Relaxed surfaces of HgCuInCdS4 (I-4)

Miller indices refer to the conventional cell with roughly a = 5.7 Å, c = 11.3 Å. A slab's termination, or an adsorbate's site, needn't be the most stable one. Unless it was free, the lattice is the bulk crystal's, which may come from another functional.

A (102) slab (6 Cd, 6 Cu, 6 Hg, 6 In and 24 S atoms), relaxed in r2SCAN+rVV10 with the first 16 atoms held:
48
Lattice="5.706 0 0 0 16.0695 0 0 0 24.6991" pbc="T T F"
S 4.347 3.968 11.207
Cd 2.853 1.922 11.372
In 2.853 5.939 11.372
S 4.137 8.059 11.388
Cu 2.853 9.956 11.372
S 4.212 11.8 11.408
Hg 2.853 13.974 11.372
S 4.422 15.998 11.483
S 1.494 9.977 13.216
S 1.359 1.74 13.416
Hg 0 3.913 13.38
Cd 0 7.93 13.38
In 0 11.948 13.38
S 1.284 14.068 13.397
Cu 0 15.965 13.38
S 1.569 5.937 13.492
S 4.59 3.96 7.157
S 4.266 8.025 7.157
S 4.215 12.078 7.206
S 4.329 15.836 7.297
Hg 3.298 1.982 7.789
Cd 3.208 5.829 7.789
In 3.161 10.047 7.9
Cu 3.311 13.973 7.895
Cu 5.546 3.888 9.212
S 1.508 14.037 9.217
Hg 5.693 7.88 9.306
Cd 5.631 12.108 9.301
In 5.701 16.01 9.315
S 1.284 2.068 9.373
S 1.319 5.732 9.41
S 1.416 10.007 9.57
S 4.249 15.949 15.162
In 2.822 1.875 15.438
S 4.059 4.042 15.382
S 4.169 7.764 15.406
Cu 2.718 5.944 15.516
Hg 2.776 10.038 15.492
S 4.477 11.932 15.518
Cd 2.779 13.851 15.502
Cd 0.309 3.917 16.904
In 0.37 7.903 16.923
Cu 0.531 11.88 16.935
Hg 0.29 15.62 16.888
S 1.473 1.821 17.487
S 1.601 5.923 17.511
S 1.399 9.962 17.622
S 1.518 13.706 17.662

A (101) slab (6 Cd, 6 Cu, 6 Hg, 6 In and 24 S atoms), relaxed in r2SCAN+rVV10 with the first 22 atoms held:
48
Lattice="6.9482 0 0 -2.2625 10.4055 0 0 0 29.664" pbc="T T F"
S 1.138 4.024 11.749
S 3.481 9.227 11.749
Hg 4.605 1.055 12.285
Hg 0 6.258 12.285
S 2.178 0.658 13.008
S 4.521 5.86 13.008
Cu 1.131 2.619 13.558
Cu 3.474 7.822 13.558
S 5.916 2.185 14.175
S 1.311 7.388 14.175
In 4.605 4.184 14.832
In 0 9.387 14.832
S 2.24 3.61 15.301
S 4.583 8.813 15.301
Cd 5.737 0.546 16.106
Cd 1.131 5.748 16.106
S 5.744 5.08 16.844
S 1.138 10.282 16.844
Hg 2.262 2.11 17.379
Hg 4.605 7.313 17.379
S -0.164 1.713 18.103
S 2.178 6.916 18.103
S 2.118 9.747 7.738
S 0.103 4.895 7.773
Hg 6.514 0.193 8.14
Cu 3.67 1.074 8.922
S 3.583 6.238 8.927
Cu -1.163 6.254 8.896
S 1.416 1.257 9.14
In 0.033 3.421 9.595
In 2.342 8.156 9.725
S 4.655 2.571 10.232
S -0.075 7.772 10.221
Cd 3.438 4.75 10.906
Cd -1.128 9.896 11.044
Cu 1.102 8.876 18.645
Cu 5.868 3.748 18.713
S 3.644 3.253 19.3
S -1.071 8.469 19.331
In 2.124 5.141 19.843
In -0.034 0.19 20.035
S 2.165 10.14 20.321
S -0.039 4.39 20.649
Cd 5.544 6.396 20.644
Cd 2.791 1.692 20.999
Hg 2.606 8.154 21.452
S 3.372 6.005 21.94
S 0.913 0.805 22.157

A (103) slab (8 Cd, 8 Cu, 8 Hg, 8 In and 32 S atoms), relaxed in r2SCAN+rVV10 with the first 22 atoms held:
64
Lattice="10.6487 0 0 3.0575 10.9947 0 0 0 26.9645" pbc="T T F"
S 2.947 0.513 11.629
S 4.476 6.011 11.629
Cd 5.272 1.495 11.909
Cd 6.801 6.993 11.909
S 8.365 5.007 12.149
S 9.893 10.504 12.149
In 9.067 0.44 12.696
In 10.596 5.937 12.696
S 1.604 4.144 13.127
S 3.132 9.641 13.127
Cu 3.743 4.882 13.482
Cu 5.272 10.379 13.482
S 5.114 3.09 13.879
S 6.643 8.587 13.879
Hg 7.539 3.826 14.269
Hg 9.067 9.323 14.269
S 9.01 1.789 14.775
S 10.538 7.286 14.775
Cd 11.334 2.771 15.055
Cd 12.863 8.268 15.055
S 2.25 0.785 15.295
S 3.778 6.282 15.295
S 3.558 0.441 7.542
S 5.039 6.185 7.577
Hg 7.249 5.548 7.845
S 9.195 4.282 8.125
S 10.561 10.084 8.244
Cu 2.698 2.222 8.28
Hg 5.861 0.845 8.451
S 3.76 9.289 8.93
S 2.124 4.074 9.126
Cd 10.745 5.744 9.198
Cd 12.613 10.972 9.181
In 4.493 4.766 9.461
In 6.041 10.039 9.522
S 7.674 8.26 9.924
S 6.13 2.918 9.97
Cu 8.329 3.702 10.2
Cu 9.735 9.224 10.183
S 9.681 1.882 10.783
S 11.214 7.463 10.83
Hg 3.163 8.064 10.999
Hg 1.535 2.504 11.09
In 4.458 1.724 15.812
In 5.993 7.241 15.843
S 7.732 5.47 16.261
S 9.249 10.993 16.298
Cu 9.897 6.236 16.747
Cu 8.364 0.769 16.755
S 11.262 4.374 17.044
S 12.733 9.845 17.069
Hg 4.622 10.514 17.458
Hg 3.175 5.553 17.615
Cd 8.349 9.187 17.716
S 4.562 3.272 17.787
Cd 7.063 3.651 17.77
S 5.985 8.471 17.981
In 10.611 2.573 18.514
In 12.038 8.073 18.625
S 9.728 7.426 18.709
S 8.326 1.856 18.794
Cu 3.154 2.081 18.834
S 1.489 1.032 19.604
S 2.879 6.612 19.762
